Relaxed structures: Fm-3m Co2MnAl(110) on Fm-3m Au(110)

1 cell of Co2MnAl(110) on 2 of Au(110), with [1-10] along [001]; the film is strained by +3.0% and +3.0% in the plane and −3.3% along its normal. The learned potential PET-MAD placed the film on the substrate, for up to three pairs of terminations. DFT then relaxed up to 6 Å on each side of the interface, with the rest of the substrate held and the rest of the film rigid, and the same atoms of each slab alone.

The interface (6 Al, 16 Au, 12 Co and 6 Mn atoms), relaxed in r2SCAN+rVV10:
40
Lattice="0 4.1116 0 -5.8147 0 0 0 0 35.84" pbc="T T F"
Au -4.355 2.052 7.025
Au -1.448 2.052 7.025
Au -5.81 4.108 8.284
Au -2.903 4.108 8.284
Au -4.357 2.054 9.867
Au -1.45 2.054 9.867
Au -5.813 0.001 11.282
Au -2.906 0.001 11.282
Au -4.354 2.057 12.747
Au -1.449 2.057 12.747
Au -5.806 0.005 14.186
Au -2.898 0.005 14.182
Au -4.346 2.075 15.678
Au -1.445 2.074 15.679
Au -5.801 0.097 17.065
Au -2.894 4.1 17.068
Mn -2.894 1.775 19.15
Co -4.378 3.799 19.127
Co -1.41 3.8 19.128
Al -5.801 1.753 19.215
Co -4.34 1.757 21.122
Co -1.447 1.757 21.122
Mn -5.801 3.812 21.143
Al -2.893 3.814 21.148
Al -5.801 1.767 23.097
Mn -2.893 1.766 23.104
Co -4.346 3.824 23.106
Co -1.441 3.824 23.106
Co -4.347 1.771 25.073
Co -1.439 1.771 25.073
Mn -5.801 3.827 25.073
Al -2.893 3.827 25.073
Al -5.801 1.771 27.003
Mn -2.893 1.771 27.003
Co -4.347 3.827 27.003
Co -1.439 3.827 27.003
Co -4.347 1.771 28.933
Co -1.439 1.771 28.933
Mn -5.801 3.827 28.933
Al -2.893 3.827 28.933

The strained slab of Fm-3m Co2MnAl(110) alone (6 Al, 12 Co and 6 Mn atoms), relaxed in r2SCAN+rVV10:
24
Lattice="0 4.1116 0 -5.8147 0 0 0 0 23.04" pbc="T T F"
Co -4.36 3.83 6.513
Co -1.422 3.83 6.513
Mn -2.891 1.774 6.638
Al -5.798 1.774 6.657
Mn -5.798 3.83 8.527
Al -2.891 3.83 8.535
Co -4.336 1.774 8.567
Co -1.446 1.774 8.567
Al -5.798 1.774 10.524
Mn -2.891 1.774 10.528
Co -4.338 3.83 10.519
Co -1.444 3.83 10.519
Co -4.345 1.774 12.485
Co -1.437 1.774 12.485
Mn -5.798 3.83 12.485
Al -2.891 3.83 12.485
Al -5.798 1.774 14.415
Mn -2.891 1.774 14.415
Co -4.345 3.83 14.415
Co -1.437 3.83 14.415
Co -4.345 1.774 16.346
Co -1.437 1.774 16.346
Mn -5.798 3.83 16.346
Al -2.891 3.83 16.346
